Relaxed structures from a DFT study of the fcc Cu(111) / 4 atomic planes of bcc Ta(110) / hcp Ru(0001) junction

They can include metastable forms and reference structures, such as a clean host or a free molecule. Learned potentials proposed many of the starting structures, and made any amorphous part.

One of the parted halves (Ru110Ta72), relaxed in r2SCAN with the first 44 atoms held:
182
Lattice="9.2386 0 0 2.3973 15.0275 0 0 0 42" pbc="T T F"
Ru 4.126 0.148 32.727
Ru 8.745 0.148 32.727
Ru 1.824 1.514 32.727
Ru 6.443 1.514 32.727
Ru 4.142 2.88 32.727
Ru 8.761 2.88 32.727
Ru 1.84 4.246 32.727
Ru 6.459 4.246 32.727
Ru 4.158 5.612 32.727
Ru 8.777 5.612 32.727
Ru 1.856 6.978 32.727
Ru 6.475 6.978 32.727
Ru 4.174 8.345 32.727
Ru 8.793 8.345 32.727
Ru 1.872 9.711 32.727
Ru 6.491 9.711 32.727
Ru 4.19 11.077 32.727
Ru 8.809 11.077 32.727
Ru 6.507 12.443 32.727
Ru 11.126 12.443 32.727
Ru 4.205 13.809 32.727
Ru 8.825 13.809 32.727
Ru 2.577 0.146 34.86
Ru 7.196 0.146 34.86
Ru 0.275 1.512 34.86
Ru 4.895 1.512 34.86
Ru 2.593 2.878 34.86
Ru 7.212 2.878 34.86
Ru 4.911 4.244 34.86
Ru 9.53 4.244 34.86
Ru 2.609 5.61 34.86
Ru 7.228 5.61 34.86
Ru 4.927 6.976 34.86
Ru 9.546 6.976 34.86
Ru 2.625 8.342 34.86
Ru 7.244 8.342 34.86
Ru 4.943 9.709 34.86
Ru 9.562 9.709 34.86
Ru 2.641 11.075 34.86
Ru 7.26 11.075 34.86
Ru 4.958 12.441 34.86
Ru 9.578 12.441 34.86
Ru 2.657 13.807 34.86
Ru 7.276 13.807 34.86
Ta 3.749 0.827 17.136
Ta 8.368 0.826 17.136
Ta 1.443 2.496 17.135
Ta 6.063 2.497 17.134
Ta 3.76 4.165 17.133
Ta 8.38 4.166 17.133
Ta 1.463 5.834 17.133
Ta 6.081 5.834 17.132
Ta 3.787 7.505 17.133
Ta 8.406 7.504 17.132
Ta 1.493 9.174 17.134
Ta 6.113 9.174 17.134
Ta 3.817 10.843 17.137
Ta 8.438 10.844 17.137
Ta 6.137 12.514 17.139
Ta 10.758 12.515 17.138
Ta 3.835 14.186 17.138
Ta 8.453 14.184 17.138
Ta 1.44 0.825 19.375
Ta 6.059 0.825 19.375
Ta 3.751 2.494 19.373
Ta 8.37 2.494 19.373
Ta 1.447 4.165 19.371
Ta 6.067 4.165 19.371
Ta 3.768 5.835 19.37
Ta 8.387 5.835 19.37
Ta 1.475 7.505 19.372
Ta 6.094 7.505 19.371
Ta 3.804 9.174 19.373
Ta 8.423 9.174 19.373
Ta 6.131 10.843 19.374
Ta 10.751 10.843 19.374
Ta 3.833 12.515 19.375
Ta 8.453 12.515 19.375
Ta 6.147 14.185 19.376
Ta 10.766 14.185 19.376
Ta 3.756 0.824 21.702
Ta 8.375 0.824 21.702
Ta 1.45 2.491 21.697
Ta 6.07 2.491 21.697
Ta 3.768 4.164 21.69
Ta 8.388 4.164 21.69
Ta 1.469 5.839 21.691
Ta 6.088 5.839 21.691
Ta 3.791 7.508 21.697
Ta 8.41 7.508 21.697
Ta 1.499 9.172 21.698
Ta 6.118 9.172 21.697
Ta 3.823 10.838 21.693
Ta 8.443 10.839 21.693
Ta 6.143 12.513 21.693
Ta 10.763 12.513 21.692
Ta 3.842 14.186 21.698
Ta 8.46 14.186 21.698
Ta 3.793 2.506 24.041
Ta 8.412 2.506 24.041
Ta 1.493 4.171 24.029
Ta 6.112 4.171 24.029
Ta 3.812 5.832 24.032
Ta 8.432 5.831 24.032
Ta 1.508 7.494 24.046
Ta 6.128 7.494 24.046
Ta 3.81 9.16 24.048
Ta 8.429 9.16 24.048
Ta 6.11 10.833 24.031
Ta 10.729 10.833 24.031
Ta 3.806 12.508 24.024
Ta 8.425 12.508 24.024
Ta 6.136 14.187 24.041
Ta 10.756 14.186 24.041
Ta 1.461 0.836 24.052
Ta 6.081 0.835 24.052
Ru 2.545 2.851 26.304
Ru 7.165 2.85 26.304
Ru 4.851 4.233 26.279
Ru 9.47 4.233 26.279
Ru 2.554 5.619 26.286
Ru 7.173 5.619 26.286
Ru 4.889 7.001 26.322
Ru 9.508 7.001 26.322
Ru 2.69 11.086 26.316
Ru 7.31 11.087 26.316
Ru 5.013 12.438 26.303
Ru 9.633 12.437 26.303
Ru 2.697 13.786 26.338
Ru 7.317 13.786 26.338
Ru 2.587 0.114 26.375
Ru 7.206 0.114 26.375
Ru 0.253 1.477 26.353
Ru 4.873 1.478 26.352
Ru 2.617 8.37 26.364
Ru 7.236 8.37 26.363
Ru 4.967 9.732 26.359
Ru 9.586 9.732 26.359
Ru 4.123 2.882 28.449
Ru 8.742 2.882 28.449
Ru 1.814 4.245 28.439
Ru 6.433 4.245 28.439
Ru 4.134 5.609 28.441
Ru 8.753 5.609 28.441
Ru 4.141 0.139 28.484
Ru 8.76 0.139 28.485
Ru 1.821 1.513 28.469
Ru 6.44 1.513 28.469
Ru 1.844 6.975 28.455
Ru 6.464 6.975 28.455
Ru 4.18 8.347 28.475
Ru 8.799 8.347 28.475
Ru 1.895 9.72 28.484
Ru 6.514 9.72 28.484
Ru 4.22 11.085 28.48
Ru 8.839 11.085 28.48
Ru 6.539 12.439 28.478
Ru 11.158 12.439 28.478
Ru 4.233 13.798 28.485
Ru 8.852 13.798 28.485
Ru 2.582 0.146 30.592
Ru 7.201 0.146 30.592
Ru 0.272 1.517 30.589
Ru 4.892 1.517 30.589
Ru 2.584 2.883 30.587
Ru 7.203 2.883 30.587
Ru 4.899 4.244 30.587
Ru 9.518 4.244 30.587
Ru 2.599 5.605 30.587
Ru 7.218 5.605 30.587
Ru 4.921 6.968 30.587
Ru 9.54 6.968 30.587
Ru 2.626 8.337 30.589
Ru 7.245 8.337 30.589
Ru 4.952 9.709 30.591
Ru 9.571 9.709 30.592
Ru 2.656 11.076 30.595
Ru 7.275 11.076 30.595
Ru 4.975 12.439 30.596
Ru 9.594 12.439 30.596
Ru 2.669 13.803 30.594
Ru 7.289 13.803 30.594

One of the parted halves (Cu125Ta72), relaxed in r2SCAN with the first 50 atoms held:
197
Lattice="9.2386 0 0 2.3973 15.0275 0 0 0 42" pbc="T T F"
Cu 5.257 0.061 6.5
Cu 2.767 0.662 6.5
Cu 0.276 1.263 6.5
Cu 7.023 1.864 6.5
Cu 4.532 2.465 6.5
Cu 2.041 3.066 6.5
Cu 8.789 3.668 6.5
Cu 6.298 4.269 6.5
Cu 3.807 4.87 6.5
Cu 1.316 5.471 6.5
Cu 8.064 6.072 6.5
Cu 5.573 6.673 6.5
Cu 3.082 7.274 6.5
Cu 9.83 7.875 6.5
Cu 7.339 8.476 6.5
Cu 4.848 9.077 6.5
Cu 2.357 9.679 6.5
Cu 9.105 10.28 6.5
Cu 6.614 10.881 6.5
Cu 4.123 11.482 6.5
Cu 10.871 12.083 6.5
Cu 8.38 12.684 6.5
Cu 5.889 13.285 6.5
Cu 3.398 13.886 6.5
Cu 10.146 14.487 6.5
Cu 1.362 0.289 8.562
Cu 8.11 0.89 8.562
Cu 5.619 1.491 8.562
Cu 3.128 2.093 8.562
Cu 0.637 2.694 8.562
Cu 7.384 3.295 8.562
Cu 4.894 3.896 8.562
Cu 2.403 4.497 8.562
Cu 9.15 5.098 8.562
Cu 6.659 5.699 8.562
Cu 4.168 6.3 8.562
Cu 1.678 6.901 8.562
Cu 8.425 7.502 8.562
Cu 5.934 8.104 8.562
Cu 3.443 8.705 8.562
Cu 10.191 9.306 8.562
Cu 7.7 9.907 8.562
Cu 5.209 10.508 8.562
Cu 2.718 11.109 8.562
Cu 9.466 11.71 8.562
Cu 6.975 12.311 8.562
Cu 4.484 12.912 8.562
Cu 11.232 13.513 8.562
Cu 8.741 14.115 8.562
Cu 6.25 14.716 8.562
Cu 6.7 0.511 10.59
Cu 4.21 1.125 10.63
Cu 1.749 1.722 10.632
Cu 8.481 2.315 10.611
Cu 5.966 2.92 10.593
Cu 3.493 3.528 10.636
Cu 1.016 4.126 10.636
Cu 7.749 4.712 10.582
Cu 5.246 5.328 10.615
Cu 2.783 5.936 10.65
Cu 9.542 6.523 10.589
Cu 7.01 7.124 10.591
Cu 4.536 7.738 10.648
Cu 2.075 8.333 10.616
Cu 8.79 8.927 10.598
Cu 6.283 9.538 10.608
Cu 3.818 10.139 10.64
Cu 10.567 10.733 10.626
Cu 8.054 11.329 10.585
Cu 5.566 11.943 10.627
Cu 3.099 12.545 10.643
Cu 9.844 13.13 10.583
Cu 7.325 13.74 10.601
Cu 2.392 14.942 10.6
Cu 4.86 14.352 10.653
Cu 7.014 1.954 12.614
Cu 6.337 4.334 12.627
Cu 8.134 6.145 12.564
Cu 9.924 7.974 12.608
Cu 7.33 8.552 12.619
Cu 9.109 10.38 12.636
Cu 8.431 12.75 12.588
Cu 10.235 14.576 12.572
Cu 5.266 0.121 12.656
Cu 0.355 1.361 12.66
Cu 4.574 2.537 12.72
Cu 2.088 3.148 12.73
Cu 8.816 3.776 12.663
Cu 3.844 4.928 12.737
Cu 1.386 5.585 12.72
Cu 5.6 6.722 12.7
Cu 2.415 9.769 12.708
Cu 6.649 10.949 12.673
Cu 4.162 11.552 12.738
Cu 10.923 12.197 12.689
Cu 5.924 13.335 12.727
Cu 2.837 0.746 12.786
Cu 3.162 7.369 12.782
Cu 4.904 9.154 12.763
Cu 3.477 13.992 12.754
Cu 8.481 7.584 14.502
Cu 8.879 14.155 14.537
Cu 8.084 1.016 14.554
Cu 6.853 5.7 14.625
Cu 0.543 2.86 14.737
Cu 10.105 9.467 14.654
Cu 7.176 12.31 14.713
Cu 5.606 1.39 14.816
Cu 7.4 3.318 14.752
Cu 5.069 3.935 14.784
Cu 2.355 4.566 14.836
Cu 9.244 5.304 14.795
Cu 7.682 9.852 14.773
Cu 5.353 10.612 14.838
Cu 2.645 11.239 14.796
Cu 9.531 11.835 14.76
Cu 11.321 13.772 14.839
Cu 1.435 0.568 14.898
Cu 3.245 2.264 14.874
Cu 4.169 6.229 14.883
Cu 1.751 7.19 14.878
Cu 5.944 7.973 14.862
Cu 3.535 8.939 14.897
Cu 4.461 12.911 14.864
Cu 6.269 14.595 14.885
Ta 8.464 0.849 17.047
Ta 8.469 7.542 17.023
Ta 8.471 14.227 17.036
Ta 3.813 0.895 17.127
Ta 1.543 2.526 17.1
Ta 6.126 2.566 17.093
Ta 3.816 4.209 17.105
Ta 8.453 4.208 17.079
Ta 1.543 5.861 17.118
Ta 6.103 5.888 17.063
Ta 3.858 7.557 17.134
Ta 1.597 9.196 17.081
Ta 6.165 9.252 17.114
Ta 3.88 10.885 17.11
Ta 8.491 10.896 17.074
Ta 10.819 12.544 17.1
Ta 6.153 12.56 17.088
Ta 3.902 14.221 17.129
Ta 1.504 0.867 19.408
Ta 6.13 0.866 19.369
Ta 3.827 2.536 19.407
Ta 8.448 2.54 19.362
Ta 1.521 4.212 19.395
Ta 6.138 4.21 19.376
Ta 3.841 5.883 19.41
Ta 8.452 5.884 19.361
Ta 1.539 7.547 19.397
Ta 6.167 7.549 19.389
Ta 3.866 9.215 19.414
Ta 8.489 9.215 19.358
Ta 6.183 10.887 19.394
Ta 10.803 10.89 19.378
Ta 3.878 12.562 19.407
Ta 8.493 12.558 19.362
Ta 6.203 14.229 19.403
Ta 10.813 14.232 19.376
Ta 3.815 0.869 21.729
Ta 8.429 0.873 21.703
Ta 1.51 2.542 21.721
Ta 6.134 2.54 21.707
Ta 3.836 4.209 21.726
Ta 8.452 4.211 21.7
Ta 1.533 5.88 21.721
Ta 6.157 5.879 21.71
Ta 3.853 7.549 21.734
Ta 8.471 7.549 21.698
Ta 1.548 9.22 21.712
Ta 6.172 9.219 21.718
Ta 3.87 10.89 21.729
Ta 8.49 10.889 21.7
Ta 6.195 12.556 21.72
Ta 10.809 12.56 21.709
Ta 3.891 14.229 21.729
Ta 8.512 14.227 21.701
Ta 6.125 0.876 23.94
Ta 8.439 2.547 23.942
Ta 6.146 4.204 23.944
Ta 8.462 5.872 23.94
Ta 1.536 7.548 23.947
Ta 6.17 7.555 23.945
Ta 8.478 9.225 23.939
Ta 10.797 10.892 23.946
Ta 8.502 12.555 23.941
Ta 10.817 14.223 23.941
Ta 1.496 0.866 23.952
Ta 3.821 2.54 23.954
Ta 1.522 4.212 23.951
Ta 3.849 5.883 23.955
Ta 3.855 9.216 23.956
Ta 6.182 10.887 23.952
Ta 3.881 12.561 23.956
Ta 6.209 14.229 23.951

One of the parted halves (Ru110), relaxed in r2SCAN with the first 44 atoms held:
110
Lattice="9.2386 0 0 2.3973 15.0275 0 0 0 42" pbc="T T F"
Ru 4.126 0.148 32.727
Ru 8.745 0.148 32.727
Ru 1.824 1.514 32.727
Ru 6.443 1.514 32.727
Ru 4.142 2.88 32.727
Ru 8.761 2.88 32.727
Ru 1.84 4.246 32.727
Ru 6.459 4.246 32.727
Ru 4.158 5.612 32.727
Ru 8.777 5.612 32.727
Ru 1.856 6.978 32.727
Ru 6.475 6.978 32.727
Ru 4.174 8.345 32.727
Ru 8.793 8.345 32.727
Ru 1.872 9.711 32.727
Ru 6.491 9.711 32.727
Ru 4.19 11.077 32.727
Ru 8.809 11.077 32.727
Ru 6.507 12.443 32.727
Ru 11.126 12.443 32.727
Ru 4.205 13.809 32.727
Ru 8.825 13.809 32.727
Ru 2.577 0.146 34.86
Ru 7.196 0.146 34.86
Ru 0.275 1.512 34.86
Ru 4.895 1.512 34.86
Ru 2.593 2.878 34.86
Ru 7.212 2.878 34.86
Ru 4.911 4.244 34.86
Ru 9.53 4.244 34.86
Ru 2.609 5.61 34.86
Ru 7.228 5.61 34.86
Ru 4.927 6.976 34.86
Ru 9.546 6.976 34.86
Ru 2.625 8.342 34.86
Ru 7.244 8.342 34.86
Ru 4.943 9.709 34.86
Ru 9.562 9.709 34.86
Ru 2.641 11.075 34.86
Ru 7.26 11.075 34.86
Ru 4.958 12.441 34.86
Ru 9.578 12.441 34.86
Ru 2.657 13.807 34.86
Ru 7.276 13.807 34.86
Ru 2.569 0.145 26.387
Ru 7.188 0.144 26.386
Ru 0.269 1.509 26.386
Ru 4.888 1.508 26.386
Ru 2.585 2.877 26.386
Ru 7.205 2.877 26.387
Ru 4.904 4.241 26.386
Ru 9.522 4.241 26.387
Ru 2.602 5.609 26.386
Ru 7.221 5.609 26.386
Ru 4.919 6.973 26.387
Ru 9.538 6.973 26.386
Ru 2.618 8.341 26.386
Ru 7.237 8.342 26.386
Ru 4.933 9.706 26.386
Ru 9.553 9.705 26.387
Ru 2.635 11.073 26.386
Ru 7.253 11.072 26.386
Ru 4.95 12.439 26.386
Ru 9.569 12.439 26.387
Ru 2.65 13.804 26.386
Ru 7.27 13.805 26.385
Ru 4.124 0.147 28.439
Ru 8.743 0.147 28.439
Ru 1.822 1.514 28.439
Ru 6.442 1.514 28.438
Ru 4.14 2.88 28.44
Ru 8.759 2.879 28.439
Ru 1.838 4.246 28.439
Ru 6.458 4.246 28.439
Ru 4.156 5.612 28.438
Ru 8.775 5.612 28.439
Ru 1.854 6.979 28.439
Ru 6.473 6.978 28.439
Ru 4.172 8.344 28.439
Ru 8.791 8.344 28.438
Ru 1.87 9.71 28.439
Ru 6.489 9.711 28.439
Ru 4.188 11.077 28.438
Ru 8.807 11.076 28.438
Ru 6.506 12.443 28.439
Ru 11.125 12.443 28.439
Ru 4.204 13.809 28.438
Ru 8.823 13.809 28.438
Ru 2.577 0.147 30.591
Ru 7.196 0.147 30.591
Ru 0.275 1.514 30.591
Ru 4.895 1.513 30.591
Ru 2.593 2.88 30.591
Ru 7.212 2.88 30.591
Ru 4.911 4.246 30.591
Ru 9.53 4.246 30.591
Ru 2.609 5.612 30.591
Ru 7.228 5.612 30.591
Ru 4.926 6.978 30.591
Ru 9.546 6.978 30.591
Ru 2.625 8.344 30.591
Ru 7.244 8.344 30.591
Ru 4.942 9.71 30.591
Ru 9.561 9.71 30.591
Ru 2.641 11.077 30.591
Ru 7.26 11.076 30.591
Ru 4.958 12.443 30.591
Ru 9.578 12.443 30.591
Ru 2.657 13.809 30.591
Ru 7.276 13.809 30.591
